Relaxed point defects in ZrIrAl5 (P4/mmm)

Each is one defect in a periodic cell, named by the atoms that it adds and removes. Nearby atoms may have rearranged, and its site needn't be the most stable one. Unless it was free, the lattice is the bulk crystal's, which may come from another functional.

One interstitial H atom (Al10HIr2Zr2), relaxed in r2SCAN with the lattice free:
15
Lattice="-4.1922 -4.1922 0 -8.3843 0 0 20.9609 0 -6.8138" pbc="T T T"
Zr 8.433 -4.163 -6.782
Zr 12.625 -4.163 -6.782
Al 10.529 -2.067 -6.782
Al 14.721 -2.067 -6.764
Al 2.144 -4.184 -4.733
Al 6.337 -4.143 -4.733
Al 4.261 -2.067 -4.733
Al 8.412 -2.067 -4.733
Ir 0.048 -4.163 -3.375
Ir 4.241 -4.163 -3.375
H 2.144 -2.067 -2.128
Al 2.144 -4.051 -2.016
Al 0.16 -2.067 -2.016
Al 4.129 -2.067 -2.016
Al 2.144 -0.083 -2.016
